Relaxed point defects in YInO3 (Pnma)

Each is one defect in a periodic cell, named by the atoms that it adds and removes. Nearby atoms may have rearranged, and its site needn't be the most stable one. Unless it was free, the lattice is the bulk crystal's, which may come from another functional.

One O vacancy (In16O47Y16), relaxed in HSE06:
79
Lattice="0 0 -10.9461 5.7815 8.1411 16.4192 5.7815 -8.1411 -16.4192" pbc="T T T"
O 5.362 -6.082 -22.685
Y 6.141 -5.883 -19.336
O 6.849 -3.67 -18.203
O 4.031 -3.27 -17.503
O 5.375 -6.088 -17.238
In 5.708 -4.068 -16.408
O 7.593 -4.403 -15.413
O 4.618 -4.906 -14.809
O 3.222 -2.078 -14.503
O 9.022 -1.919 -14.43
Y 6.116 -6.288 -13.8
In 2.927 -4.116 -13.784
Y 5.264 -1.784 -13.611
In 8.27 -3.848 -13.436
O 1.102 -0.86 -12.615
O 4.074 -3.472 -12.12
O 3.978 -0.672 -11.963
In 5.994 -4.016 -11.227
Y 2.53 -2.186 -11.067
Y 8.405 -1.756 -10.91
O 6.227 -2.005 -10.292
O 7.659 0.382 -9.968
O 7.583 -4.746 -9.937
O 4.749 -4.388 -9.299
O 10.491 0.363 -9.178
O 3.325 -1.892 -8.991
O 9.081 -2.112 -8.889
In 2.949 0.092 -8.268
In 2.855 -3.983 -8.187
Y 5.473 -2.251 -8.239
In 8.604 -0.003 -8.093
O 6.864 -0.806 -7.154
O 1.068 -0.371 -7.219
O 9.769 -0.726 -6.466
O 3.842 -0.286 -6.368
O 5.369 2.055 -6.206
Y 8.274 -2.209 -5.56
Y 2.497 -1.867 -5.63
In 5.806 -0.004 -5.518
In 11.48 0.03 -5.419
Y 3.232 1.893 -5.402
Y 9.066 2.219 -5.347
O 6.139 -2.027 -4.689
O 1.719 0.579 -4.394
O 7.497 0.806 -4.446
O 10.368 0.875 -3.83
O 4.692 3.285 -3.78
O 4.684 0.363 -3.66
In 8.685 0.08 -2.807
Y 6.096 1.855 -2.807
In 2.963 3.992 -2.767
In 2.761 0.002 -2.651
O 8.232 2.163 -1.999
O 2.467 1.993 -1.915
O 6.83 -0.443 -1.775
O 9.703 -0.314 -0.98
O 3.926 4.476 -0.947
O 5.382 2.058 -0.747
In 0.072 0.028 -0.079
In 5.725 0.043 0.036
In 5.837 4.099 -0.042
Y 9.043 1.876 0.069
Y 3.267 2.283 0.189
O 1.749 0.79 1.032
O 7.538 3.322 1.003
O 4.666 0.842 1.68
O 4.693 3.742 1.775
Y 6.088 2.281 2.674
Y 5.362 5.862 2.79
O 8.254 1.991 3.524
O 2.471 2.146 3.484
O 6.835 4.445 3.688
O 3.994 4.866 4.47
In 5.73 4.09 5.522
O 6.172 6.126 6.238
O 7.716 3.792 6.356
Y 5.429 6.312 8.302
O 6.915 4.898 9.26
O 6.168 6.147 11.687
